Relaxed structures from a DFT study of Se on C's site at the coherent twin boundary on (111) in C (Fd-3m)

They can include metastable forms and reference structures, such as a clean host or a free molecule. Learned potentials proposed many of the starting structures, and made any amorphous part.

A guest at one site (C431Se), relaxed in r2SCAN:
432
Lattice="7.5515 -4.3599 0 0 8.7197 0 0 0 37.0507" pbc="T T T"
C 6.226 -2.142 1.437
C 1.208 2.216 1.448
C 7.495 4.385 1.448
C 3.732 -2.156 1.488
C 2.48 0.021 1.466
C 4.991 0.025 1.488
C 7.511 0.023 1.481
C 3.744 2.208 1.465
C 6.252 2.199 1.487
C 2.48 4.385 1.487
C 4.993 4.383 1.481
C 1.218 6.552 1.465
C 7.458 -2.853 1.917
C 2.488 1.49 1.949
C 1.212 7.999 1.949
C 3.735 -0.704 2.006
C 6.248 -0.701 1.991
C 4.991 1.473 2.006
C 7.514 1.472 1.998
C 1.22 3.66 1.991
C 3.741 3.656 1.998
C 6.25 3.653 1.991
C 2.479 5.84 2.006
C 4.989 5.838 1.991
C 7.454 -2.851 3.423
C 6.26 -0.704 3.547
C 2.465 1.488 3.459
C 7.522 1.47 3.55
C 3.746 3.649 3.55
C 6.257 3.646 3.542
C 1.229 3.658 3.542
C 4.998 5.83 3.547
C 1.202 8.02 3.459
C 3.742 -0.707 3.566
C 4.991 1.465 3.565
C 2.484 5.844 3.565
C 1.119 0.807 3.683
C 7.52 -1.428 4.04
C 6.255 5.1 4.04
C 2.491 -1.402 4.094
C 5.013 -1.442 4.077
C 3.718 0.723 4.094
C 6.265 0.738 4.073
C 2.486 2.924 4.052
C 5.005 2.913 4.072
C 7.521 2.924 4.052
C 1.239 5.108 4.072
C 3.752 5.104 4.073
Se 1.418 0.634 5.495
C 5.061 -1.469 5.635
C 6.314 0.713 5.632
C 0.005 2.922 5.616
C 2.546 2.931 5.624
C 5.042 2.89 5.628
C 7.544 2.868 5.624
C 1.276 5.088 5.628
C 3.798 5.074 5.632
C 6.282 5.074 5.616
C 3.851 0.684 5.695
C 2.591 7.221 5.695
C 6.318 -2.195 6.145
C 6.3 2.145 6.144
C 5.039 4.339 6.141
C 0.02 4.365 6.141
C 2.55 4.37 6.144
C 5.098 -0.024 6.169
C 3.8 2.16 6.166
C 1.287 2.311 6.186
C 7.452 4.269 6.186
C 1.287 6.528 6.166
C 3.828 6.496 6.169
C 2.808 -0.168 6.404
C 6.33 -2.202 7.699
C 5.093 -0.031 7.729
C 1.299 2.173 7.715
C 3.814 2.159 7.711
C 6.325 2.154 7.701
C 0.037 4.342 7.699
C 2.555 4.344 7.701
C 5.068 4.336 7.699
C 1.295 6.516 7.711
C 3.831 6.504 7.729
C 0.026 8.688 7.715
C 2.628 -0.064 7.815
C 6.343 -0.749 8.229
C 0.036 1.432 8.212
C 2.572 1.427 8.246
C 5.077 1.427 8.23
C 1.3 3.622 8.231
C 3.813 3.613 8.222
C 6.322 3.603 8.231
C 0.036 5.791 8.222
C 2.561 5.788 8.23
C 5.078 5.781 8.229
C 1.308 7.958 8.246
C 3.861 -0.776 8.313
C 3.843 -0.766 9.835
C 6.341 -0.752 9.797
C 0.041 1.429 9.787
C 2.561 1.434 9.802
C 5.074 1.429 9.797
C 1.299 3.617 9.794
C 3.814 3.613 9.791
C 6.327 3.606 9.794
C 0.037 5.79 9.791
C 2.558 5.791 9.797
C 5.079 5.784 9.797
C 1.297 7.964 9.802
C 6.336 -2.205 10.309
C 2.562 -0.026 10.322
C 5.085 -0.024 10.328
C 1.298 2.159 10.308
C 3.816 2.159 10.313
C 6.33 2.156 10.311
C 0.041 4.338 10.311
C 2.557 4.339 10.311
C 5.073 4.335 10.311
C 1.296 6.515 10.313
C 3.822 6.507 10.328
C 0.038 8.696 10.308
C 6.33 -2.202 11.848
C 0.034 -0.02 11.847
C 1.293 2.16 11.847
C 3.812 2.161 11.85
C 6.328 2.159 11.849
C 0.036 4.34 11.849
C 2.553 4.339 11.849
C 5.069 4.338 11.849
C 1.293 6.517 11.85
C 2.553 -0.021 11.853
C 5.076 -0.019 11.857
C 3.813 6.512 11.857
C 6.327 -3.654 12.361
C 5.071 -1.475 12.365
C 1.292 0.707 12.361
C 3.812 0.707 12.364
C 6.33 0.708 12.366
C 0.034 2.887 12.361
C 2.551 2.887 12.361
C 5.069 2.886 12.362
C 1.293 5.066 12.362
C 3.81 5.063 12.366
C 0.034 7.246 12.361
C 2.551 7.244 12.364
C 6.323 -3.651 13.899
C 5.065 -1.471 13.901
C 1.287 0.71 13.899
C 3.806 0.71 13.9
C 6.324 0.71 13.901
C 0.03 2.889 13.899
C 2.546 2.889 13.899
C 5.064 2.889 13.9
C 1.288 5.069 13.9
C 3.805 5.067 13.901
C 0.03 7.249 13.899
C 2.547 7.248 13.9
C 1.287 -0.743 14.411
C 3.804 -0.743 14.411
C 6.322 -0.743 14.412
C 0.028 1.437 14.411
C 2.545 1.437 14.411
C 5.063 1.437 14.412
C 1.287 3.616 14.411
C 3.804 3.616 14.413
C 6.321 3.617 14.411
C 0.029 5.797 14.413
C 2.545 5.796 14.412
C 5.063 5.796 14.412
C 5.058 -2.921 15.949
C 1.282 -0.74 15.949
C 3.799 -0.741 15.949
C 6.317 -0.741 15.949
C 0.023 1.439 15.949
C 2.54 1.439 15.949
C 5.058 1.439 15.949
C 1.282 3.619 15.949
C 3.799 3.619 15.949
C 6.316 3.619 15.949
C 0.024 5.8 15.949
C 2.541 5.799 15.949
C 3.798 -2.193 16.461
C 6.315 -2.193 16.461
C 0.022 -0.013 16.461
C 2.539 -0.013 16.461
C 5.056 -0.013 16.461
C 1.28 2.167 16.461
C 3.798 2.167 16.461
C 6.315 2.167 16.461
C 0.022 4.347 16.461
C 2.539 4.347 16.461
C 5.056 4.347 16.461
C 1.281 6.527 16.461
C 3.793 -2.19 17.998
C 6.31 -2.19 17.998
C 0.017 -0.01 17.998
C 2.534 -0.01 17.998
C 5.052 -0.01 17.998
C 1.276 2.17 17.998
C 3.793 2.169 17.998
C 6.31 2.17 17.998
C 0.017 4.35 17.998
C 2.534 4.349 17.998
C 5.052 4.349 17.998
C 1.276 6.53 17.998
C 6.309 -3.643 18.51
C 2.533 -1.463 18.51
C 5.05 -1.463 18.51
C 1.274 0.717 18.51
C 3.791 0.717 18.51
C 6.309 0.717 18.51
C 0.016 2.897 18.51
C 2.533 2.897 18.51
C 5.05 2.897 18.51
C 1.274 5.077 18.51
C 3.791 5.077 18.51
C 0.016 7.257 18.51
C 6.304 -3.64 20.048
C 2.528 -1.46 20.048
C 5.045 -1.46 20.048
C 1.269 0.72 20.047
C 3.787 0.72 20.048
C 6.304 0.72 20.048
C 0.011 2.9 20.048
C 2.528 2.9 20.048
C 5.045 2.9 20.048
C 1.269 5.08 20.048
C 3.787 5.08 20.048
C 0.011 7.26 20.048
C 5.044 -2.912 20.56
C 1.268 -0.732 20.56
C 3.785 -0.732 20.56
C 6.302 -0.732 20.56
C 0.009 1.447 20.56
C 2.527 1.447 20.56
C 5.044 1.447 20.56
C 1.268 3.627 20.56
C 3.785 3.627 20.56
C 6.302 3.627 20.56
C 0.009 5.807 20.56
C 2.527 5.807 20.56
C 5.039 -2.91 22.097
C 1.263 -0.73 22.097
C 3.78 -0.73 22.097
C 6.297 -0.73 22.097
C 0.005 1.45 22.097
C 2.522 1.45 22.097
C 5.039 1.45 22.097
C 1.263 3.63 22.097
C 3.78 3.63 22.097
C 6.297 3.63 22.097
C 0.005 5.81 22.097
C 2.522 5.81 22.097
C 3.779 -2.182 22.609
C 6.296 -2.182 22.609
C 0.003 -0.002 22.609
C 2.52 -0.002 22.609
C 5.037 -0.002 22.609
C 1.262 2.178 22.609
C 3.779 2.178 22.609
C 6.296 2.178 22.609
C 0.003 4.358 22.609
C 2.52 4.358 22.609
C 5.037 4.358 22.609
C 1.262 6.538 22.609
C 7.55 -4.359 24.146
C 3.774 -2.179 24.146
C 6.291 -2.179 24.146
C 2.515 0.001 24.146
C 5.033 0.001 24.146
C 7.55 0.001 24.146
C 1.257 2.181 24.146
C 3.774 2.181 24.146
C 6.291 2.181 24.146
C 2.515 4.361 24.146
C 5.033 4.36 24.146
C 1.257 6.54 24.146
C 6.29 -3.632 24.658
C 2.514 -1.452 24.658
C 5.031 -1.452 24.658
C 7.548 -1.452 24.658
C 1.255 0.728 24.658
C 3.773 0.728 24.658
C 6.29 0.728 24.658
C 2.514 2.908 24.658
C 5.031 2.908 24.658
C 7.548 2.908 24.658
C 1.255 5.088 24.658
C 3.773 5.088 24.658
C 6.285 -3.629 26.194
C 2.509 -1.449 26.194
C 5.026 -1.449 26.194
C 7.543 -1.449 26.194
C 1.25 0.731 26.194
C 3.768 0.731 26.194
C 6.285 0.731 26.194
C 2.509 2.911 26.194
C 5.026 2.911 26.194
C 7.543 2.911 26.194
C 1.25 5.091 26.194
C 3.768 5.091 26.194
C 5.025 -2.901 26.71
C 7.542 -2.901 26.71
C 1.249 -0.721 26.71
C 3.766 -0.721 26.71
C 6.283 -0.721 26.71
C 2.508 1.458 26.71
C 5.025 1.458 26.71
C 7.542 1.458 26.71
C 1.249 3.638 26.71
C 3.766 3.638 26.71
C 6.283 3.638 26.71
C 2.508 5.818 26.71
C 5.019 -2.898 28.271
C 7.536 -2.898 28.271
C 1.243 -0.718 28.271
C 3.761 -0.718 28.271
C 6.278 -0.718 28.271
C 2.502 1.462 28.271
C 5.019 1.462 28.271
C 7.536 1.462 28.271
C 1.243 3.642 28.271
C 3.761 3.642 28.271
C 6.278 3.642 28.271
C 2.502 5.822 28.271
C 6.276 -3.624 28.787
C 2.5 -1.444 28.787
C 5.018 -1.444 28.787
C 7.535 -1.444 28.787
C 1.242 0.736 28.787
C 3.759 0.736 28.787
C 6.276 0.736 28.787
C 2.501 2.916 28.787
C 5.018 2.916 28.787
C 7.535 2.916 28.787
C 1.242 5.096 28.787
C 3.759 5.096 28.787
C 6.272 -3.621 30.323
C 2.496 -1.441 30.323
C 5.013 -1.441 30.323
C 7.53 -1.441 30.323
C 1.237 0.739 30.322
C 3.754 0.739 30.323
C 6.271 0.739 30.323
C 2.496 2.919 30.323
C 5.013 2.919 30.323
C 7.53 2.918 30.323
C 1.237 5.098 30.323
C 3.754 5.099 30.323
C 7.529 -4.347 30.835
C 3.753 -2.167 30.835
C 6.27 -2.167 30.835
C 2.494 0.013 30.835
C 5.011 0.013 30.835
C 7.529 0.013 30.835
C 1.236 2.193 30.835
C 3.753 2.193 30.835
C 6.27 2.193 30.835
C 2.495 4.373 30.835
C 5.011 4.373 30.835
C 1.236 6.552 30.835
C 7.524 -4.344 32.372
C 3.747 -2.164 32.371
C 6.265 -2.164 32.372
C 2.489 0.016 32.372
C 5.006 0.016 32.371
C 7.524 0.015 32.372
C 1.231 2.196 32.372
C 3.748 2.196 32.373
C 6.266 2.195 32.372
C 2.49 4.375 32.372
C 5.007 4.376 32.372
C 1.231 6.555 32.373
C 5.004 -2.89 32.883
C 7.522 -2.89 32.884
C 1.229 -0.711 32.885
C 3.745 -0.709 32.883
C 6.263 -0.709 32.883
C 2.488 1.47 32.885
C 5.006 1.47 32.885
C 7.522 1.469 32.885
C 1.23 3.65 32.884
C 3.747 3.65 32.885
C 6.264 3.649 32.884
C 2.488 5.829 32.885
C 4.998 -2.886 34.42
C 7.517 -2.887 34.421
C 3.74 -0.707 34.419
C 6.257 -0.706 34.42
C 2.484 1.473 34.423
C 5.002 1.473 34.422
C 7.518 1.471 34.422
C 1.225 3.652 34.42
C 3.744 3.653 34.422
C 6.259 3.652 34.42
C 2.484 5.831 34.422
C 1.225 8.011 34.423
C 4.994 -1.43 34.93
C 7.515 -1.431 34.93
C 1.224 0.746 34.934
C 3.742 0.747 34.934
C 6.258 0.746 34.936
C 2.484 2.928 34.934
C 5.002 2.927 34.934
C 7.516 2.924 34.934
C 1.224 5.104 34.934
C 3.741 5.107 34.936
C 6.255 5.107 34.93
C 2.482 7.285 34.934
C 4.988 -1.427 36.464
C 7.508 -1.427 36.464
C 1.219 0.749 36.47
C 3.739 0.75 36.472
C 6.254 0.748 36.477
C 2.481 2.932 36.471
C 4.999 2.929 36.472
C 7.511 2.925 36.471
C 1.221 5.105 36.472
C 3.737 5.109 36.477
C 6.248 5.111 36.464
C 2.479 7.286 36.472
C 3.734 -2.156 36.99
C 6.236 -2.148 36.965
C 2.481 0.021 36.982
C 4.993 0.024 36.99
C 7.512 0.022 36.988
C 1.216 2.21 36.974
C 3.744 2.206 36.981
C 6.254 2.2 36.991
C 2.48 4.384 36.991
C 4.995 4.383 36.988
C 7.504 4.381 36.974
C 1.22 6.554 36.981

A guest at one site (C431Se), relaxed in r2SCAN:
432
Lattice="7.5515 -4.3599 0 0 8.7197 0 0 0 37.0507" pbc="T T T"
C 2.573 0.025 1.45
C 1.309 2.215 1.45
C 3.842 2.218 1.438
C 3.816 -2.162 1.489
C 6.324 -2.152 1.467
C 0.037 0.021 1.467
C 5.075 0.023 1.483
C 6.336 2.204 1.489
C 0.036 4.385 1.489
C 2.557 4.383 1.483
C 5.077 4.384 1.489
C 1.299 6.552 1.467
C 2.61 1.506 1.918
C 5.077 -2.888 2.007
C 1.305 -0.721 1.951
C 3.818 -0.708 1.992
C 6.328 -0.705 2
C 0.028 1.489 1.951
C 5.079 1.478 1.993
C 1.297 3.659 1.992
C 3.82 3.659 1.993
C 6.333 3.656 2.008
C 0.038 5.84 2.007
C 2.554 5.831 2
C 2.614 1.508 3.425
C 1.315 -0.7 3.461
C 3.811 -0.714 3.544
C 0.052 1.488 3.461
C 5.071 1.469 3.548
C 1.288 3.657 3.544
C 3.808 3.656 3.548
C 5.078 -2.895 3.567
C 6.322 -0.711 3.551
C 6.326 3.652 3.568
C 0.032 5.844 3.567
C 2.546 5.83 3.551
C 1.398 0.806 3.684
C 3.813 0.74 4.042
C 2.548 2.932 4.042
C 6.35 -3.637 4.096
C 2.547 -1.436 4.053
C 5.063 -1.448 4.074
C 6.316 0.744 4.075
C 0.03 2.923 4.053
C 5.055 2.918 4.079
C 1.278 5.107 4.074
C 3.803 5.097 4.075
C 0.026 7.317 4.096
Se 1.099 0.634 5.497
C 5.026 -1.47 5.63
C 7.522 -1.429 5.626
C 3.786 0.714 5.618
C 6.27 0.714 5.634
C 2.512 2.921 5.618
C 5.007 2.89 5.637
C 1.24 5.087 5.63
C 3.754 5.072 5.634
C 2.524 7.227 5.626
C 7.477 2.861 5.697
C 6.217 5.044 5.697
C 5.029 -0.021 6.143
C 7.518 0.01 6.145
C 3.75 2.164 6.147
C 2.497 4.365 6.143
C 3.768 6.505 6.145
C 6.269 -2.2 6.168
C 2.616 -0.092 6.188
C 6.24 2.136 6.17
C 1.229 2.31 6.188
C 4.97 4.335 6.17
C 1.229 6.528 6.168
C 7.26 4.191 6.406
C 6.254 -2.201 7.713
C 2.491 -0.033 7.717
C 5 -0.025 7.701
C 7.513 -0.016 7.702
C 6.237 2.143 7.731
C 1.218 2.173 7.717
C 3.738 2.158 7.7
C 2.479 4.342 7.701
C 4.975 4.329 7.731
C 1.221 6.516 7.713
C 3.743 6.513 7.702
C 7.441 4.295 7.817
C 7.496 -2.933 8.248
C 3.746 -0.758 8.233
C 6.255 -0.748 8.223
C 2.48 1.431 8.214
C 4.99 1.42 8.23
C 7.507 1.428 8.231
C 1.217 3.622 8.233
C 3.725 3.61 8.23
C 2.48 5.79 8.223
C 4.991 5.786 8.231
C 1.209 7.958 8.248
C 6.207 3.583 8.315
C 7.507 -2.926 9.804
C 3.741 -0.755 9.795
C 6.254 -0.748 9.793
C 2.475 1.429 9.788
C 4.989 1.423 9.798
C 7.51 1.43 9.798
C 1.218 3.616 9.795
C 3.727 3.608 9.798
C 6.225 3.593 9.837
C 2.48 5.789 9.793
C 4.994 5.788 9.798
C 1.22 7.963 9.804
C 6.252 -2.201 10.315
C 2.479 -0.025 10.31
C 4.995 -0.026 10.313
C 7.512 -0.021 10.312
C 6.246 2.147 10.33
C 1.219 2.158 10.31
C 3.732 2.154 10.31
C 2.476 4.338 10.313
C 4.983 4.335 10.33
C 7.506 4.333 10.323
C 1.22 6.514 10.315
C 3.738 6.515 10.312
C 2.482 -0.021 11.849
C 1.224 2.159 11.849
C 3.738 2.157 11.85
C 6.256 -2.2 11.851
C 4.999 -0.023 11.851
C 7.515 -0.021 11.851
C 6.255 2.152 11.859
C 2.48 4.339 11.851
C 4.992 4.34 11.859
C 7.515 4.338 11.854
C 1.223 6.517 11.851
C 3.74 6.518 11.851
C 4.999 -1.474 12.364
C 7.517 -1.474 12.362
C 1.225 0.706 12.363
C 3.741 0.706 12.362
C 6.258 0.703 12.368
C 2.482 2.886 12.362
C 4.997 2.885 12.366
C 7.517 2.884 12.365
C 1.224 5.065 12.364
C 3.738 5.067 12.368
C 6.257 5.067 12.365
C 2.483 7.246 12.362
C 5.004 -1.471 13.901
C 7.522 -1.472 13.9
C 1.229 0.709 13.9
C 3.746 0.708 13.901
C 6.263 0.707 13.903
C 2.487 2.889 13.901
C 5.003 2.888 13.902
C 7.522 2.888 13.902
C 1.228 5.068 13.901
C 3.744 5.069 13.903
C 6.262 5.069 13.902
C 2.487 7.249 13.9
C 7.523 -2.924 14.413
C 3.747 -0.744 14.413
C 6.264 -0.745 14.414
C 2.489 1.436 14.413
C 5.005 1.435 14.414
C 7.523 1.435 14.414
C 1.23 3.616 14.413
C 3.746 3.616 14.414
C 6.264 3.616 14.413
C 2.488 5.796 14.414
C 5.005 5.796 14.414
C 1.23 7.976 14.413
C 7.528 -2.921 15.95
C 3.752 -0.741 15.951
C 6.269 -0.742 15.951
C 2.493 1.439 15.95
C 5.01 1.438 15.951
C 7.527 1.439 15.951
C 1.235 3.619 15.951
C 3.751 3.619 15.951
C 6.269 3.619 15.95
C 2.493 5.799 15.951
C 5.01 5.799 15.951
C 1.235 7.979 15.95
C 6.27 -2.194 16.463
C 2.495 -0.014 16.463
C 5.012 -0.014 16.463
C 7.529 -0.014 16.463
C 1.236 2.166 16.463
C 3.753 2.166 16.463
C 6.27 2.166 16.463
C 2.494 4.346 16.463
C 5.012 4.346 16.463
C 7.529 4.346 16.462
C 1.236 6.526 16.463
C 3.753 6.526 16.463
C 6.275 -2.191 18
C 2.499 -0.011 18
C 5.017 -0.011 18
C 7.534 -0.011 18
C 1.241 2.169 18
C 3.758 2.169 18
C 6.275 2.169 18
C 2.499 4.349 18
C 5.017 4.349 18
C 7.534 4.349 18
C 1.241 6.529 18
C 3.758 6.529 18
C 5.018 -1.463 18.512
C 7.535 -1.463 18.512
C 1.242 0.717 18.512
C 3.759 0.717 18.512
C 6.277 0.717 18.512
C 2.501 2.897 18.512
C 5.018 2.896 18.512
C 7.535 2.897 18.512
C 1.242 5.076 18.512
C 3.759 5.076 18.512
C 6.277 5.076 18.512
C 2.501 7.256 18.512
C 5.023 -1.461 20.049
C 7.54 -1.461 20.049
C 1.247 0.719 20.049
C 3.764 0.719 20.049
C 6.281 0.719 20.049
C 2.506 2.899 20.049
C 5.023 2.899 20.049
C 7.54 2.899 20.049
C 1.247 5.079 20.049
C 3.764 5.079 20.049
C 6.281 5.079 20.049
C 2.506 7.259 20.049
C 7.542 -2.913 20.561
C 3.766 -0.733 20.561
C 6.283 -0.733 20.561
C 2.507 1.447 20.561
C 5.024 1.447 20.561
C 7.542 1.447 20.561
C 1.249 3.627 20.561
C 3.766 3.627 20.561
C 6.283 3.627 20.561
C 2.507 5.807 20.561
C 5.024 5.807 20.561
C 1.249 7.987 20.561
C 7.546 -2.91 22.098
C 3.771 -0.73 22.098
C 6.288 -0.73 22.098
C 2.512 1.45 22.098
C 5.029 1.45 22.098
C 7.546 1.45 22.098
C 1.253 3.63 22.098
C 3.771 3.63 22.098
C 6.288 3.63 22.098
C 2.512 5.81 22.098
C 5.029 5.81 22.098
C 1.253 7.989 22.098
C 6.289 -2.183 22.611
C 2.514 -0.003 22.611
C 5.031 -0.003 22.611
C 7.548 -0.003 22.611
C 1.255 2.177 22.611
C 3.772 2.177 22.611
C 6.289 2.177 22.611
C 2.514 4.357 22.611
C 5.031 4.357 22.611
C 7.548 4.357 22.611
C 1.255 6.537 22.611
C 3.772 6.537 22.611
C 3.777 -2.18 24.148
C 6.294 -2.18 24.148
C 0.001 0 24.148
C 2.518 0 24.148
C 5.036 0 24.148
C 1.26 2.18 24.148
C 3.777 2.18 24.148
C 6.294 2.18 24.148
C 0.001 4.36 24.148
C 2.518 4.36 24.148
C 5.036 4.36 24.148
C 1.26 6.54 24.148
C 6.296 -3.632 24.66
C 2.52 -1.452 24.66
C 5.037 -1.452 24.66
C 1.261 0.728 24.66
C 3.778 0.728 24.66
C 6.296 0.728 24.66
C 0.003 2.907 24.66
C 2.52 2.907 24.66
C 5.037 2.907 24.66
C 1.261 5.087 24.66
C 3.778 5.087 24.66
C 0.003 7.267 24.66
C 6.3 -3.63 26.196
C 2.525 -1.45 26.196
C 5.042 -1.45 26.196
C 1.266 0.73 26.196
C 3.783 0.73 26.196
C 6.3 0.73 26.196
C 0.008 2.91 26.196
C 2.525 2.91 26.196
C 5.042 2.91 26.196
C 1.266 5.09 26.196
C 3.783 5.09 26.196
C 0.008 7.27 26.196
C 5.043 -2.902 26.711
C 1.268 -0.722 26.711
C 3.785 -0.722 26.712
C 6.302 -0.722 26.712
C 0.009 1.458 26.711
C 2.526 1.458 26.711
C 5.043 1.458 26.712
C 1.268 3.638 26.712
C 3.785 3.638 26.712
C 6.302 3.638 26.712
C 0.009 5.818 26.711
C 2.526 5.818 26.712
C 5.049 -2.899 28.273
C 1.273 -0.719 28.273
C 3.79 -0.719 28.273
C 6.307 -0.719 28.273
C 0.015 1.461 28.273
C 2.532 1.461 28.273
C 5.049 1.461 28.273
C 1.273 3.641 28.273
C 3.79 3.641 28.273
C 6.308 3.641 28.273
C 0.015 5.821 28.273
C 2.532 5.821 28.273
C 6.309 -3.624 28.789
C 2.533 -1.445 28.789
C 5.05 -1.445 28.789
C 1.275 0.735 28.788
C 3.792 0.735 28.789
C 6.309 0.735 28.788
C 0.016 2.915 28.789
C 2.533 2.915 28.789
C 5.05 2.915 28.789
C 1.275 5.095 28.789
C 3.792 5.095 28.788
C 0.016 7.275 28.789
C 6.314 -3.622 30.324
C 2.538 -1.442 30.324
C 5.055 -1.442 30.324
C 1.28 0.738 30.324
C 3.797 0.738 30.324
C 6.314 0.738 30.324
C 0.021 2.918 30.324
C 2.538 2.918 30.324
C 5.055 2.918 30.324
C 1.279 5.098 30.324
C 3.797 5.098 30.324
C 0.021 7.278 30.324
C 3.798 -2.168 30.837
C 6.315 -2.168 30.837
C 0.023 0.012 30.836
C 2.539 0.012 30.837
C 5.057 0.012 30.837
C 1.281 2.192 30.837
C 3.798 2.192 30.837
C 6.316 2.192 30.836
C 0.022 4.372 30.837
C 2.539 4.372 30.837
C 5.057 4.372 30.836
C 1.281 6.552 30.837
C 3.803 -2.165 32.374
C 6.32 -2.165 32.374
C 0.028 0.015 32.373
C 2.544 0.015 32.374
C 5.061 0.015 32.373
C 1.286 2.195 32.374
C 3.803 2.195 32.374
C 6.321 2.195 32.373
C 0.027 4.375 32.374
C 2.544 4.375 32.373
C 5.062 4.375 32.373
C 1.286 6.554 32.374
C 5.062 -2.891 32.886
C 1.287 -0.711 32.886
C 3.804 -0.711 32.885
C 6.321 -0.71 32.886
C 0.028 1.469 32.886
C 2.546 1.469 32.886
C 5.064 1.47 32.885
C 1.287 3.649 32.885
C 3.805 3.65 32.885
C 6.323 3.65 32.884
C 0.028 5.829 32.886
C 2.546 5.828 32.886
C 5.067 -2.888 34.424
C 1.292 -0.709 34.424
C 3.809 -0.709 34.422
C 6.325 -0.708 34.424
C 0.032 1.472 34.424
C 2.551 1.472 34.423
C 5.07 1.473 34.422
C 1.291 3.652 34.422
C 3.811 3.653 34.422
C 6.328 3.653 34.42
C 0.033 5.831 34.424
C 2.55 5.83 34.424
C 6.326 -3.613 34.936
C 2.552 -1.437 34.936
C 5.066 -1.434 34.936
C 1.293 0.746 34.935
C 3.813 0.746 34.932
C 6.327 0.746 34.938
C 0.032 2.928 34.936
C 2.553 2.928 34.932
C 5.074 2.929 34.931
C 1.292 5.103 34.936
C 3.81 5.105 34.938
C 0.034 7.284 34.936
C 6.329 -3.611 36.474
C 2.557 -1.436 36.473
C 5.069 -1.431 36.474
C 1.298 0.749 36.472
C 6.331 0.749 36.479
C 3.82 0.75 36.466
C 0.035 2.931 36.473
C 2.561 2.932 36.466
C 5.08 2.933 36.466
C 1.296 5.105 36.474
C 3.814 5.107 36.479
C 0.038 7.285 36.474
C 3.815 -2.161 36.993
C 6.324 -2.154 36.983
C 0.036 0.02 36.984
C 2.564 0.021 36.975
C 5.074 0.022 36.989
C 1.3 2.209 36.975
C 3.832 2.212 36.966
C 6.334 2.203 36.992
C 0.036 4.383 36.993
C 2.557 4.382 36.989
C 5.075 4.383 36.992
C 1.297 6.553 36.983
